Relaxed point defects in KNaNb2Te4 (Pnnm)

Each is one defect in a periodic cell, named by the atoms that it adds and removes. Nearby atoms may have rearranged, and its site needn't be the most stable one. Unless it was free, the lattice is the bulk crystal's, which may come from another functional.

One interstitial Te atom (K8Na8Nb16Te33, charge -2), relaxed in r2SCAN+rVV10:
65
Lattice="-6.6308 0 7.6324 -6.6308 0 -7.6324 0 -16.8345 0" pbc="T T T"
Nb -6.641 -4.216 -7.561
Na -6.72 -8.317 -7.505
Nb -6.775 -12.494 -7.441
Te -5.485 -2.489 -5.665
Te -5.58 -5.983 -5.628
Te -7.93 -14.258 -5.5
Te -7.902 -10.858 -5.458
Te -4.221 -14.338 -3.888
K -6.401 -16.798 -3.837
Nb -6.34 -12.557 -3.76
Na -6.594 -8.474 -3.751
Te -8.803 -5.958 -3.754
Te -4.337 -10.7 -3.743
Nb -6.642 -4.182 -3.741
Te -8.871 -2.42 -3.745
Nb -9.161 -12.615 -3.362
Na -9.406 -16.287 -3.032
Na -3.287 -16.81 -1.879
Te -7.484 -14.303 -1.901
Nb -3.324 -12.532 -1.858
K -9.939 -8.513 -1.913
Te -5.567 -5.988 -1.857
Nb -9.972 -4.248 -1.855
Te -7.623 -10.837 -1.827
K -3.268 -8.318 -1.844
Nb -3.335 -4.24 -1.832
Te -5.497 -2.451 -1.822
Te -10.834 -13.438 -0.492
Te -10.425 -16.231 -0.427
Te -4.42 -14.47 -0.141
Te -4.518 -10.678 -0.084
K -6.9 -16.828 0.027
Na -6.662 -8.346 0.002
Te -8.811 -5.986 0.035
Nb -6.514 -12.588 0.128
Te -2.197 -5.947 0.097
Nb -6.633 -4.223 0.064
Te -8.874 -2.545 0.074
Te -2.254 -2.456 0.065
K -0.187 -16.734 0.211
Te -11.34 -10.526 0.233
Nb -3.583 -12.551 1.655
Na -3.555 -0.017 1.651
Te -7.891 -14.314 1.877
Nb -9.92 -12.396 1.945
Te -7.722 -10.702 1.869
K -3.381 -8.399 1.993
K -9.915 -8.31 1.983
Te -5.567 -5.986 1.984
Nb -9.953 -4.271 1.985
Nb -3.339 -4.218 1.993
Te -5.531 -2.452 1.976
Na -9.809 -0.114 2.254
Te -4.649 -14.33 3.547
Nb -6.867 -12.557 3.751
Te -4.64 -10.855 3.803
Na -6.648 -8.433 3.887
Te -8.783 -5.954 3.903
Nb -6.623 -4.211 3.902
Te -8.857 -2.47 3.906
K -6.595 -16.807 4.038
Te -7.747 -14.273 5.838
Te -7.729 -10.784 5.821
Te -5.56 -6.02 5.797
Te -5.52 -2.498 5.811

One interstitial Te atom (K8Na8Nb16Te33, charge -1, atomic moments summing to 0.8 μB), relaxed in r2SCAN+rVV10:
65
Lattice="-6.6308 0 7.6324 -6.6308 0 -7.6324 0 -16.8345 0" pbc="T T T"
Nb -6.639 -4.214 -7.565
Na -6.712 -8.279 -7.513
Nb -6.801 -12.485 -7.429
Te -5.488 -2.494 -5.666
Te -5.577 -5.979 -5.632
Te -7.92 -14.262 -5.485
Te -7.904 -10.858 -5.431
Te -4.235 -14.37 -3.89
K -6.425 -16.828 -3.836
Te -8.809 -5.955 -3.755
Nb -6.331 -12.566 -3.731
Te -4.358 -10.672 -3.728
Na -6.611 -8.42 -3.748
Nb -6.644 -4.183 -3.742
Te -8.872 -2.426 -3.75
Nb -9.155 -12.62 -3.347
Na -9.441 -16.342 -3.011
Te -7.487 -14.33 -1.904
Nb -3.315 -12.53 -1.896
K -9.947 -8.506 -1.906
Te -5.568 -5.981 -1.855
Nb -9.975 -4.244 -1.856
Na -3.283 -0.018 -1.869
Te -7.617 -10.829 -1.827
K -3.262 -8.299 -1.84
Nb -3.335 -4.239 -1.831
Te -5.497 -2.452 -1.824
Te -10.833 -13.449 -0.468
Te -10.402 -16.216 -0.383
Te -4.396 -14.464 -0.152
Te -4.499 -10.69 -0.095
Na -6.654 -8.321 -0.004
Te -8.811 -5.979 0.032
K -6.884 -0.004 0.041
Nb -6.504 -12.596 0.085
Te -2.195 -5.942 0.096
Nb -6.637 -4.214 0.061
Te -8.881 -2.536 0.07
Te -2.252 -2.459 0.064
K -0.176 -16.757 0.197
Te -11.356 -10.532 0.244
Nb -3.57 -12.552 1.661
Na -3.544 -0.045 1.652
Te -7.723 -10.71 1.84
Te -7.89 -14.295 1.862
Nb -9.957 -12.384 1.992
K -3.381 -8.388 1.986
K -9.913 -8.297 1.977
Te -5.569 -5.98 1.977
Nb -9.951 -4.265 1.982
Nb -3.34 -4.218 1.99
Te -5.53 -2.451 1.976
Na -9.816 -0.159 2.276
Te -4.642 -14.333 3.551
Nb -6.864 -12.555 3.736
Te -4.635 -10.863 3.793
Na -6.646 -8.401 3.872
Te -8.782 -5.947 3.899
Nb -6.619 -4.208 3.899
Te -8.853 -2.475 3.908
K -6.606 -16.817 4.02
Te -7.742 -14.272 5.827
Te -7.718 -10.772 5.804
Te -5.56 -6.015 5.792
Te -5.52 -2.491 5.806

K in place of one Nb atom (K9Na8Nb15Te32, charge -2, atomic moments summing to 1.6 μB), relaxed in r2SCAN+rVV10:
64
Lattice="-6.6308 0 7.6324 -6.6308 0 -7.6324 0 -16.8345 0" pbc="T T T"
Te -5.474 -2.448 -5.757
Te -5.549 -5.983 -5.742
Te -7.954 -14.462 -5.52
Te -7.886 -10.742 -5.459
Te -4.485 -14.378 -3.958
Te -4.571 -10.907 -3.953
Na -6.672 -8.419 -3.862
Te -8.787 -5.937 -3.835
Nb -6.617 -4.172 -3.841
Te -8.873 -2.438 -3.823
K -6.615 -0.03 -3.831
Nb -6.739 -12.661 -3.689
Nb -3.433 -12.611 -2.071
Na -3.341 -16.744 -1.966
K -9.892 -8.407 -1.985
Na -9.902 -16.793 -1.882
Te -7.702 -14.475 -1.854
Nb -9.738 -12.604 -1.892
K -3.432 -8.43 -1.932
Te -5.559 -5.956 -1.918
Nb -9.941 -4.228 -1.905
Nb -3.297 -4.228 -1.889
Te -5.46 -2.461 -1.919
Te -7.604 -10.793 -1.838
K -0.014 -16.67 -0.002
Te -10.775 -14.513 0
Te -4.347 -14.375 -0.002
Nb -6.622 -12.669 -0.003
K -0.003 -12.61 -0.002
Te -4.416 -10.927 -0.001
Te -10.797 -10.764 -0.001
Na -0.027 -8.838 -0.005
Na -6.639 -8.421 -0.004
Te -8.788 -5.955 -0.002
Te -2.157 -5.988 -0.001
Nb -6.623 -4.175 -0.002
Nb -0.005 -4.19 -0.004
Te -8.855 -2.437 -0.002
Te -2.224 -2.417 -0.002
K -6.557 -0.036 -0.002
Te -7.702 -14.475 1.85
Te -7.605 -10.793 1.832
Na -9.902 -16.794 1.883
Nb -9.738 -12.604 1.89
K -3.431 -8.43 1.929
Te -5.558 -5.956 1.913
Nb -9.941 -4.228 1.902
Nb -3.297 -4.228 1.886
Te -5.46 -2.461 1.916
Na -3.345 -16.744 1.961
K -9.893 -8.406 1.981
Nb -3.432 -12.611 2.067
Nb -6.738 -12.661 3.684
Te -8.786 -5.938 3.832
Nb -6.616 -4.173 3.836
Te -8.872 -2.439 3.82
K -6.615 -0.028 3.827
Te -4.57 -10.908 3.949
Na -6.672 -8.421 3.85
Te -4.484 -14.378 3.954
Te -7.953 -14.461 5.517
Te -7.887 -10.742 5.454
Te -5.549 -5.985 5.736
Te -5.474 -2.447 5.75

K in place of one Nb atom (K9Na8Nb15Te32, charge -4), relaxed in r2SCAN+rVV10:
64
Lattice="-6.6308 0 7.6324 -6.6308 0 -7.6324 0 -16.8345 0" pbc="T T T"
Te -5.457 -2.453 -5.754
Te -5.539 -5.978 -5.735
Te -7.937 -14.472 -5.543
Te -7.89 -10.706 -5.43
Te -4.474 -14.39 -3.93
Te -4.56 -10.903 -3.919
Na -6.659 -8.442 -3.824
Te -8.782 -5.951 -3.837
Nb -6.637 -4.167 -3.84
Te -8.874 -2.429 -3.819
K -6.614 -0.023 -3.827
Nb -6.708 -12.665 -3.697
Nb -3.44 -12.624 -2.051
Na -3.341 -16.722 -1.972
K -9.891 -8.427 -2
Na -9.906 -16.749 -1.88
Te -7.719 -14.459 -1.864
Nb -9.784 -12.614 -1.919
K -3.438 -8.434 -1.912
Te -5.551 -5.947 -1.918
Nb -9.906 -4.233 -1.905
Nb -3.266 -4.226 -1.889
Te -5.451 -2.462 -1.914
Te -7.624 -10.831 -1.845
K -0.014 -16.691 -0.001
Te -10.835 -14.496 -0.001
Te -4.359 -14.39 -0.001
Nb -6.619 -12.675 -0.002
K -0.04 -12.557 -0.001
Te -4.417 -10.927 -0.002
Te -10.798 -10.757 -0.002
Na -0.01 -8.816 -0.012
Na -6.653 -8.478 -0.003
Te -8.785 -5.979 -0.003
Te -2.153 -5.999 -0.003
Nb -6.647 -4.178 -0.002
Nb -0.022 -4.19 -0.003
Te -8.858 -2.426 -0.002
Te -2.221 -2.406 -0.003
K -6.571 -0.025 -0.002
Te -7.625 -10.831 1.842
Na -9.907 -16.749 1.878
Te -7.72 -14.459 1.861
Nb -9.785 -12.613 1.916
K -3.438 -8.434 1.908
Te -5.551 -5.948 1.913
Nb -9.907 -4.234 1.899
Nb -3.265 -4.226 1.883
Te -5.45 -2.462 1.91
Na -3.342 -16.722 1.969
Nb -3.439 -12.622 2.048
K -9.891 -8.427 1.995
Nb -6.707 -12.666 3.693
Na -6.66 -8.442 3.823
Te -8.782 -5.951 3.832
Nb -6.637 -4.167 3.835
Te -8.874 -2.43 3.814
K -6.614 -0.023 3.823
Te -4.472 -14.39 3.927
Te -4.561 -10.903 3.918
Te -7.891 -10.709 5.426
Te -7.935 -14.473 5.541
Te -5.537 -5.977 5.73
Te -5.456 -2.454 5.748

K in place of one Nb atom (K9Na8Nb15Te32, charge -1, atomic moments summing to 0.8 μB), relaxed in r2SCAN+rVV10:
64
Lattice="-6.6308 0 7.6324 -6.6308 0 -7.6324 0 -16.8345 0" pbc="T T T"
Te -5.475 -2.447 -5.754
Te -5.546 -5.984 -5.742
Te -7.974 -14.466 -5.499
Te -7.894 -10.748 -5.455
Te -4.473 -14.39 -3.959
Te -4.555 -10.887 -3.955
Na -6.682 -8.384 -3.86
Te -8.789 -5.934 -3.829
Nb -6.615 -4.176 -3.841
Te -8.87 -2.443 -3.818
K -6.619 -0.043 -3.824
Nb -6.71 -12.659 -3.704
Nb -3.456 -12.609 -2.074
Na -3.34 -16.8 -1.965
K -9.886 -8.391 -1.97
Te -7.695 -14.447 -1.858
Nb -9.769 -12.605 -1.891
K -3.422 -8.406 -1.937
Te -5.562 -5.957 -1.916
Nb -9.942 -4.226 -1.901
Nb -3.301 -4.226 -1.894
Te -5.466 -2.464 -1.917
Na -9.897 0.001 -1.883
Te -7.603 -10.814 -1.843
K -0.021 -16.678 -0.002
Te -10.759 -14.513 -0.002
Te -4.332 -14.383 -0.002
Nb -6.586 -12.667 -0.002
K -0.021 -12.631 -0.002
Te -4.404 -10.913 -0.002
Te -10.808 -10.782 -0.002
Na -0.026 -8.787 -0.004
Na -6.64 -8.388 -0.004
Te -8.786 -5.953 -0.002
Te -2.164 -5.977 -0.001
Nb -6.624 -4.176 -0.002
Nb -0.003 -4.19 -0.002
Te -8.851 -2.435 -0.002
Te -2.224 -2.422 -0.001
K -6.56 -0.038 -0.002
Te -7.602 -10.813 1.837
Te -7.695 -14.447 1.854
Nb -9.769 -12.604 1.886
K -3.422 -8.406 1.933
Te -5.562 -5.958 1.911
Nb -9.942 -4.226 1.897
Nb -3.302 -4.227 1.891
Te -5.467 -2.464 1.913
Na -9.897 0.001 1.878
Na -3.342 -16.8 1.962
K -9.886 -8.391 1.965
Nb -3.456 -12.609 2.071
Nb -6.71 -12.657 3.699
Te -8.788 -5.933 3.826
Nb -6.614 -4.176 3.837
Te -8.869 -2.443 3.814
K -6.619 -0.044 3.82
Na -6.683 -8.383 3.855
Te -4.475 -14.39 3.955
Te -4.555 -10.886 3.952
Te -7.973 -14.464 5.494
Te -7.895 -10.749 5.45
Te -5.547 -5.984 5.739
Te -5.474 -2.447 5.751

K in place of one Nb atom (K9Na8Nb15Te32, charge -3, atomic moments summing to 0.8 μB), relaxed in r2SCAN+rVV10:
64
Lattice="-6.6308 0 7.6324 -6.6308 0 -7.6324 0 -16.8345 0" pbc="T T T"
Te -5.472 -2.445 -5.753
Te -5.549 -5.987 -5.739
Te -7.951 -14.461 -5.526
Te -7.895 -10.725 -5.428
Te -4.475 -14.393 -3.954
Te -4.564 -10.898 -3.954
Na -6.668 -8.443 -3.831
Te -8.783 -5.939 -3.837
Nb -6.613 -4.174 -3.839
Te -8.869 -2.44 -3.822
K -6.621 -0.018 -3.833
Nb -6.715 -12.666 -3.67
Nb -3.454 -12.613 -2.076
Na -3.343 -16.716 -1.977
K -9.885 -8.415 -1.989
Na -9.899 -16.761 -1.88
Te -7.713 -14.48 -1.854
Nb -9.747 -12.61 -1.899
K -3.433 -8.438 -1.925
Te -5.557 -5.955 -1.913
Nb -9.94 -4.231 -1.906
Nb -3.294 -4.227 -1.888
Te -5.456 -2.455 -1.922
Te -7.609 -10.806 -1.837
K -0.024 -16.666 -0.002
Te -10.811 -14.509 -0.002
Te -4.344 -14.379 -0.003
Nb -6.619 -12.677 -0.002
K -0.023 -12.575 -0.001
Te -4.418 -10.928 -0.002
Te -10.794 -10.752 -0.002
Na -0.029 -8.87 -0.004
Na -6.647 -8.465 -0.003
Te -8.78 -5.957 -0.002
Te -2.148 -5.99 -0.002
Nb -6.617 -4.17 -0.002
Te -8.854 -2.439 -0.001
Te -2.218 -2.416 -0.002
K -6.561 -0.029 -0.002
Te -7.61 -10.805 1.833
Na -9.902 -16.761 1.877
Te -7.714 -14.481 1.85
Nb -9.748 -12.61 1.896
K -3.432 -8.438 1.921
Te -5.557 -5.956 1.909
Nb -9.941 -4.231 1.902
Nb -3.294 -4.227 1.883
Te -5.456 -2.455 1.917
Na -3.343 -16.715 1.973
K -9.886 -8.414 1.985
Nb -3.453 -12.614 2.071
Nb -6.715 -12.666 3.666
Na -6.667 -8.444 3.828
Te -8.782 -5.939 3.833
Nb -6.611 -4.174 3.835
Te -8.868 -2.44 3.817
K -6.621 -0.017 3.829
Te -4.564 -10.899 3.949
Te -4.475 -14.393 3.951
Te -7.896 -10.727 5.424
Te -7.952 -14.459 5.523
Te -5.548 -5.987 5.734
Te -5.47 -2.445 5.748
Nb -6.629 -4.19 7.63

K in place of one Te atom (K9Na8Nb16Te31, charge +1), relaxed in r2SCAN+rVV10:
64
Lattice="-6.6308 0 7.6324 -6.6308 0 -7.6324 0 -16.8345 0" pbc="T T T"
Te -7.723 -14.354 -5.773
Te -7.729 -10.841 -5.733
Te -5.522 -5.957 -5.732
Te -5.458 -2.441 -5.726
Te -4.397 -14.388 -3.92
Te -8.822 -2.486 -3.896
K -6.626 -16.809 -3.799
Nb -6.636 -12.642 -3.839
Te -4.482 -10.84 -3.812
Na -6.632 -8.375 -3.842
Te -8.772 -5.952 -3.827
Nb -6.588 -4.188 -3.822
Na -9.814 -0.3 -2.254
Na -3.349 -16.799 -1.869
Te -7.879 -14.352 -1.891
Nb -3.326 -12.615 -1.936
Nb -10.005 -12.479 -1.866
Te -7.718 -10.831 -1.931
K -9.926 -8.38 -1.921
K -3.329 -8.409 -1.891
Te -5.563 -5.985 -1.898
Nb -3.319 -4.261 -1.888
Nb -9.918 -4.209 -1.919
Te -5.462 -2.455 -1.911
K -6.634 -16.82 0.001
K -10.772 -15.197 -0.018
Te -4.425 -14.38 -0.002
Nb -6.696 -12.642 0
Nb -13.201 -12.547 0.001
Te -4.481 -10.915 -0.001
Te -11.112 -10.77 0
Na -13.237 -8.386 0
Na -6.643 -8.411 0.001
Te -2.131 -5.974 -0.001
Te -8.787 -5.928 0
Nb -13.244 -4.171 0
Nb -6.62 -4.168 0
Te -2.272 -2.477 0
Te -8.86 -2.407 -0.001
K -0.18 -0.105 0.004
Na -3.351 -16.797 1.868
Te -7.88 -14.352 1.89
Nb -3.326 -12.615 1.934
Nb -10.007 -12.482 1.866
Te -7.721 -10.833 1.931
K -9.926 -8.38 1.921
K -3.329 -8.408 1.89
Te -5.564 -5.985 1.899
Nb -3.32 -4.261 1.887
Nb -9.917 -4.209 1.918
Te -5.462 -2.455 1.912
Na -9.815 -0.303 2.248
K -6.626 -16.808 3.8
Nb -6.635 -12.643 3.839
Te -4.481 -10.839 3.81
Na -6.633 -8.376 3.841
Te -8.772 -5.952 3.827
Nb -6.589 -4.188 3.823
Te -4.395 -14.387 3.918
Te -8.822 -2.485 3.895
Te -7.729 -10.842 5.734
Te -5.522 -5.957 5.732
Te -5.459 -2.441 5.727
Te -7.722 -14.355 5.775

K in place of one Te atom (K9Na8Nb16Te31, charge -1, atomic moments summing to 1.9 μB), relaxed in r2SCAN+rVV10:
64
Lattice="-6.6308 0 7.6324 -6.6308 0 -7.6324 0 -16.8345 0" pbc="T T T"
Te -7.763 -14.356 -5.721
Te -5.546 -5.985 -5.743
Te -5.474 -2.46 -5.721
Te -7.78 -10.771 -5.617
Te -4.409 -14.404 -3.872
K -6.625 -16.821 -3.817
Nb -6.641 -12.622 -3.775
Na -6.659 -8.387 -3.8
Te -8.793 -5.972 -3.802
Nb -6.614 -4.206 -3.821
Te -8.848 -2.461 -3.846
Te -4.537 -10.772 -3.742
Nb -9.839 -12.438 -2.135
Na -9.862 -0.207 -2.065
Nb -3.34 -12.583 -1.957
Na -3.343 -16.717 -1.888
Te -7.836 -14.383 -1.892
Te -7.631 -10.77 -1.889
K -9.973 -8.467 -1.864
K -3.335 -8.381 -1.876
Te -5.558 -5.985 -1.902
Nb -3.307 -4.257 -1.911
Nb -9.937 -4.232 -1.906
Te -5.467 -2.469 -1.908
K -6.64 -16.822 -0.001
K -10.957 -14.662 -0.002
Te -4.384 -14.374 -0.002
Nb -6.637 -12.647 -0.002
Nb -0.279 -12.48 -0.002
Te -11.109 -11.073 -0.002
Te -4.446 -10.89 -0.002
Na -13.231 -8.559 -0.002
Na -6.586 -8.434 -0.003
Te -8.792 -5.969 -0.002
Te -2.129 -5.963 -0.002
Nb -13.248 -4.174 -0.001
Nb -6.626 -4.199 -0.001
Te -8.846 -2.453 -0.001
Te -2.266 -2.456 -0.002
K -0.081 -0.043 -0.001
Na -3.342 -16.716 1.888
Te -7.835 -14.382 1.889
Te -7.631 -10.769 1.885
K -9.973 -8.468 1.86
K -3.334 -8.381 1.871
Te -5.557 -5.985 1.9
Nb -3.307 -4.257 1.909
Nb -9.937 -4.232 1.902
Te -5.467 -2.469 1.906
Nb -3.34 -12.583 1.953
Nb -9.839 -12.438 2.131
Na -9.861 -0.205 2.064
Te -4.536 -10.772 3.738
K -6.625 -16.821 3.814
Nb -6.641 -12.621 3.772
Na -6.657 -8.388 3.795
Te -8.793 -5.972 3.799
Nb -6.615 -4.206 3.818
Te -8.849 -2.462 3.844
Te -4.41 -14.403 3.868
Te -7.78 -10.771 5.614
Te -7.763 -14.357 5.718
Te -5.547 -5.985 5.74
Te -5.475 -2.461 5.718

K in place of one Te atom (K9Na8Nb16Te31, charge -3), relaxed in r2SCAN+rVV10:
64
Lattice="-6.6308 0 7.6324 -6.6308 0 -7.6324 0 -16.8345 0" pbc="T T T"
Nb -6.654 -12.558 -7.588
Te -7.727 -14.38 -5.733
Te -7.723 -10.799 -5.697
Te -5.531 -5.997 -5.735
Te -5.463 -2.455 -5.715
Te -4.423 -14.39 -3.885
Te -8.826 -2.49 -3.868
K -6.625 -16.812 -3.788
Nb -6.629 -12.603 -3.803
Na -6.632 -8.41 -3.814
Te -8.777 -5.988 -3.812
Nb -6.592 -4.224 -3.809
Te -4.509 -10.776 -3.734
Na -9.834 -0.25 -2.187
Nb -9.95 -12.421 -2.076
Na -3.342 -16.732 -1.88
Te -7.883 -14.326 -1.898
Nb -3.314 -12.609 -1.945
Te -7.68 -10.787 -1.9
K -9.958 -8.444 -1.909
K -3.289 -8.408 -1.867
Te -5.549 -6.018 -1.897
Nb -3.313 -4.271 -1.905
Nb -9.924 -4.237 -1.907
Te -5.463 -2.456 -1.899
K -6.668 -16.787 0.004
K -10.856 -14.927 -0.046
Te -4.411 -14.369 0.005
Nb -6.656 -12.618 -0.004
Te -11.09 -10.902 -0.012
Te -4.438 -10.909 0.001
Na -13.215 -8.5 0.002
Na -6.603 -8.463 0.003
Te -8.788 -5.981 -0.004
Te -2.123 -5.98 -0.002
Nb -13.221 -4.197 -0.002
Nb -6.617 -4.216 -0.002
Te -2.259 -2.484 -0.001
Te -8.846 -2.433 -0.003
K -0.135 -0.109 0.011
Na -3.348 -16.738 1.883
Te -7.906 -14.324 1.89
Nb -3.31 -12.605 1.949
Te -7.708 -10.801 1.899
K -9.962 -8.439 1.898
K -3.303 -8.401 1.867
Te -5.555 -6.012 1.9
Nb -3.311 -4.273 1.903
Nb -9.924 -4.237 1.901
Te -5.465 -2.457 1.901
Nb -10.006 -12.438 2.055
Na -9.853 -0.242 2.172
Te -4.524 -10.779 3.73
K -6.631 -16.798 3.79
Nb -6.638 -12.609 3.793
Na -6.647 -8.425 3.814
Te -8.781 -5.985 3.809
Nb -6.596 -4.219 3.814
Te -4.416 -14.382 3.889
Te -8.83 -2.485 3.862
Te -7.709 -10.82 5.717
Te -5.531 -5.997 5.729
Te -5.462 -2.448 5.715
Te -7.713 -14.366 5.762

Na in place of one Nb atom (K8Na9Nb15Te32, charge -2, atomic moments summing to 1.6 μB), relaxed in r2SCAN+rVV10:
64
Lattice="-6.6308 0 7.6324 -6.6308 0 -7.6324 0 -16.8345 0" pbc="T T T"
Te -5.56 -5.981 -5.736
Te -5.481 -2.447 -5.747
Te -7.899 -14.403 -5.599
Te -7.83 -10.809 -5.559
Te -4.474 -14.381 -3.92
Te -4.556 -10.895 -3.915
Na -6.694 -8.456 -3.862
Te -8.796 -5.948 -3.823
Nb -6.627 -4.176 -3.833
Te -8.879 -2.438 -3.817
K -6.637 -0.009 -3.835
Nb -6.726 -12.654 -3.697
Na -3.325 -16.715 -1.972
Nb -3.432 -12.607 -2.03
Na -9.926 -16.762 -1.859
Te -7.731 -14.458 -1.862
Nb -9.785 -12.604 -1.915
K -9.933 -8.425 -1.936
K -3.395 -8.441 -1.936
Te -5.561 -5.966 -1.917
Nb -9.949 -4.229 -1.904
Nb -3.305 -4.232 -1.899
Te -5.466 -2.459 -1.92
Te -7.647 -10.796 -1.847
K -0.025 -16.695 -0.003
Te -10.89 -14.447 -0.002
Te -4.368 -14.38 -0.002
Nb -6.638 -12.661 -0.002
Na -0.033 -12.633 -0.003
Te -10.943 -10.853 -0.002
Te -4.443 -10.904 -0.002
Na -0.029 -8.803 -0.003
Na -6.636 -8.426 -0.004
Te -8.791 -5.955 -0.002
Te -2.164 -5.981 -0.001
Nb -6.624 -4.178 -0.002
Nb -0.01 -4.186 -0.002
Te -8.863 -2.437 -0.002
Te -2.237 -2.422 -0.002
K -6.574 -0.029 -0.002
Te -7.648 -10.796 1.84
Na -9.926 -16.762 1.854
Te -7.731 -14.458 1.856
Nb -9.785 -12.604 1.91
K -9.934 -8.424 1.932
K -3.395 -8.441 1.932
Te -5.562 -5.967 1.914
Nb -9.949 -4.229 1.9
Nb -3.306 -4.231 1.895
Te -5.467 -2.459 1.916
Na -3.325 -16.715 1.97
Nb -3.431 -12.607 2.024
Nb -6.726 -12.653 3.692
Te -8.794 -5.948 3.819
Nb -6.627 -4.176 3.83
Te -8.879 -2.438 3.813
K -6.637 -0.009 3.831
Te -4.474 -14.38 3.914
Te -4.555 -10.895 3.909
Na -6.694 -8.457 3.856
Te -7.9 -14.403 5.594
Te -7.832 -10.809 5.555
Te -5.56 -5.981 5.732
Te -5.48 -2.447 5.743

Na in place of one Nb atom (K8Na9Nb15Te32, charge -4), relaxed in r2SCAN+rVV10:
64
Lattice="-6.6308 0 7.6324 -6.6308 0 -7.6324 0 -16.8345 0" pbc="T T T"
Te -5.543 -5.978 -5.735
Te -5.455 -2.452 -5.746
Te -7.869 -14.405 -5.626
Te -7.826 -10.775 -5.539
Te -4.455 -14.401 -3.901
Te -4.536 -10.886 -3.889
Na -6.676 -8.497 -3.836
Te -8.78 -5.962 -3.825
Nb -6.632 -4.171 -3.833
Te -8.869 -2.432 -3.814
K -6.63 -0.002 -3.835
Nb -6.677 -12.658 -3.7
Na -3.309 -16.68 -1.976
Nb -3.43 -12.621 -2.027
Na -9.924 -16.715 -1.857
Te -7.739 -14.444 -1.874
Nb -9.82 -12.614 -1.942
Te -7.656 -10.834 -1.852
K -9.92 -8.443 -1.949
K -3.396 -8.444 -1.914
Te -5.548 -5.959 -1.917
Nb -9.908 -4.235 -1.903
Nb -3.273 -4.228 -1.9
Te -5.451 -2.456 -1.917
K -0.012 -16.711 -0.002
Te -10.927 -14.434 -0.002
Te -4.366 -14.39 -0.001
Nb -6.632 -12.67 -0.002
Na -0.043 -12.581 -0.005
Te -4.43 -10.917 -0.002
Te -10.935 -10.839 -0.003
Na -0.012 -8.81 -0.01
Na -6.647 -8.499 -0.002
Te -8.777 -5.976 -0.003
Te -2.152 -5.987 -0.002
Nb -6.635 -4.179 -0.002
Nb -0.015 -4.183 -0.002
Te -8.857 -2.425 -0.002
Te -2.23 -2.413 -0.001
K -6.579 -0.013 -0.001
Te -7.657 -10.835 1.85
Na -9.925 -16.713 1.852
Te -7.74 -14.442 1.87
Nb -9.821 -12.613 1.938
K -9.921 -8.443 1.944
K -3.394 -8.445 1.909
Te -5.547 -5.959 1.913
Nb -9.91 -4.236 1.899
Nb -3.273 -4.229 1.896
Te -5.45 -2.456 1.913
Na -3.307 -16.678 1.975
Nb -3.428 -12.62 2.023
Nb -6.677 -12.658 3.698
Na -6.671 -8.497 3.831
Te -8.78 -5.963 3.821
Nb -6.633 -4.171 3.828
Te -8.871 -2.432 3.809
K -6.63 -0.001 3.831
Te -4.455 -14.4 3.898
Te -4.536 -10.887 3.886
Te -7.829 -10.775 5.533
Te -7.871 -14.406 5.623
Te -5.542 -5.975 5.73
Te -5.456 -2.453 5.742

Na in place of one Nb atom (K8Na9Nb15Te32, charge -1, atomic moments summing to 0.8 μB), relaxed in r2SCAN+rVV10:
64
Lattice="-6.6308 0 7.6324 -6.6308 0 -7.6324 0 -16.8345 0" pbc="T T T"
Te -5.558 -5.979 -5.737
Te -5.483 -2.449 -5.748
Te -7.915 -14.406 -5.594
Te -7.838 -10.811 -5.565
Te -4.465 -14.389 -3.922
Te -4.54 -10.879 -3.919
Na -6.69 -8.423 -3.866
Te -8.795 -5.944 -3.821
Nb -6.625 -4.178 -3.832
Te -8.877 -2.442 -3.814
K -6.64 -0.024 -3.835
Nb -6.707 -12.65 -3.72
Na -3.324 -16.77 -1.973
Nb -3.443 -12.604 -2.034
Na -9.921 -16.808 -1.86
Te -7.726 -14.433 -1.873
Nb -9.816 -12.605 -1.905
Te -7.649 -10.816 -1.856
K -9.926 -8.405 -1.927
K -3.388 -8.417 -1.938
Te -5.563 -5.967 -1.915
Nb -9.949 -4.228 -1.902
Nb -3.308 -4.23 -1.902
Te -5.471 -2.46 -1.918
K -0.032 -16.709 -0.003
Te -10.88 -14.459 -0.001
Te -4.359 -14.384 -0.003
Nb -6.614 -12.66 -0.002
Na -0.032 -12.649 -0.002
Te -10.953 -10.857 -0.003
Te -4.436 -10.895 -0.002
Na -0.038 -8.745 -0.003
Na -6.641 -8.396 -0.004
Te -8.79 -5.952 -0.001
Te -2.17 -5.974 -0.001
Nb -6.625 -4.178 -0.002
Nb -0.012 -4.186 -0.002
Te -8.86 -2.437 -0.002
Te -2.241 -2.425 -0.002
K -6.581 -0.029 -0.002
Na -9.923 -16.808 1.858
Te -7.727 -14.432 1.868
Nb -9.817 -12.604 1.9
Te -7.649 -10.815 1.851
K -9.927 -8.406 1.922
K -3.387 -8.418 1.934
Te -5.563 -5.967 1.911
Nb -9.949 -4.228 1.898
Nb -3.31 -4.229 1.898
Te -5.473 -2.46 1.914
Na -3.325 -16.771 1.968
Nb -3.443 -12.604 2.029
Nb -6.707 -12.649 3.715
Te -8.794 -5.945 3.816
Nb -6.625 -4.178 3.828
Te -8.877 -2.442 3.811
K -6.64 -0.023 3.831
Te -4.465 -14.39 3.917
Te -4.539 -10.879 3.914
Na -6.689 -8.423 3.862
Te -7.915 -14.405 5.589
Te -7.838 -10.811 5.56
Te -5.558 -5.979 5.733
Te -5.482 -2.449 5.743
